Relaxed structures: Sc2S2Se

In Sc2S2Se, every Sc atom was replaced by Al, Ga or In. Each began in the structure of Sc2S2Se, and the atoms and the lattice relaxed within its symmetry.

Sc2S2Se (P-3m1), unstable to distortion according to a learned potential, relaxed in LDA (SIESTA):
{"group": "P-3m1", "cell": {"a": 3.924, "c": 9.624}, "sites": [["S", "2d", "1/3", "2/3", 0.8463], ["Sc", "2c", 0, 0, 0.2495], ["Se", "1b", 0, 0, 0.5]]}

Al2S2Se (P-3m1), unstable to distortion according to a learned potential, relaxed in LDA (SIESTA):
{"group": "P-3m1", "cell": {"a": 3.617, "c": 9.424}, "sites": [["Al", "2c", 0, 0, 0.2637], ["S", "2d", "1/3", "2/3", 0.8421], ["Se", "1b", 0, 0, 0.5]]}

Ga2S2Se (P-3m1), unstable to distortion according to a learned potential, relaxed in PBE+D3(BJ) (GPAW) (doubtful):
{"group": "P-3m1", "cell": {"a": 3.694, "c": 9.618}, "sites": [["Ga", "2c", 0, 0, 0.2594], ["S", "2d", "1/3", "2/3", 0.8468], ["Se", "1b", 0, 0, 0.5]]}

Ga2S2Se (P-3m1), unstable to distortion according to a learned potential, relaxed in LDA (SIESTA):
{"group": "P-3m1", "cell": {"a": 3.604, "c": 9.538}, "sites": [["Ga", "2c", 0, 0, 0.2545], ["S", "2d", "1/3", "2/3", 0.8562], ["Se", "1b", 0, 0, 0.5]]}

In2S2Se (P-3m1), unstable to distortion according to a learned potential, relaxed in PBE+D3(BJ) (GPAW):
{"group": "P-3m1", "cell": {"a": 3.959, "c": 9.891}, "sites": [["In", "2c", 0, 0, 0.2506], ["S", "2d", "1/3", "2/3", 0.8596], ["Se", "1b", 0, 0, 0.5]]}

In2S2Se (P-3m1), unstable to distortion according to a learned potential, relaxed in LDA (SIESTA):
{"group": "P-3m1", "cell": {"a": 3.913, "c": 9.688}, "sites": [["In", "2c", 0, 0, 0.2429], ["S", "2d", "1/3", "2/3", 0.8734], ["Se", "1b", 0, 0, 0.5]]}

Ga2S2Se (P-3m1), held on the lattice of Sc2S2Se, relaxed in PBE+D3(BJ) (GPAW) (doubtful):
{"group": "P-3m1", "cell": {"a": 4.003, "c": 9.722}, "sites": [["Ga", "2c", 0, 0, 0.2591], ["S", "2d", "1/3", "2/3", 0.8289], ["Se", "1b", 0, 0, 0.5]]}

Ga2S2Se (P-3m1), held on the lattice of Sc2S2Se, relaxed in LDA (SIESTA):
{"group": "P-3m1", "cell": {"a": 3.923, "c": 9.64}, "sites": [["Ga", "2c", 0, 0, 0.2579], ["S", "2d", "1/3", "2/3", 0.834], ["Se", "1b", 0, 0, 0.5]]}
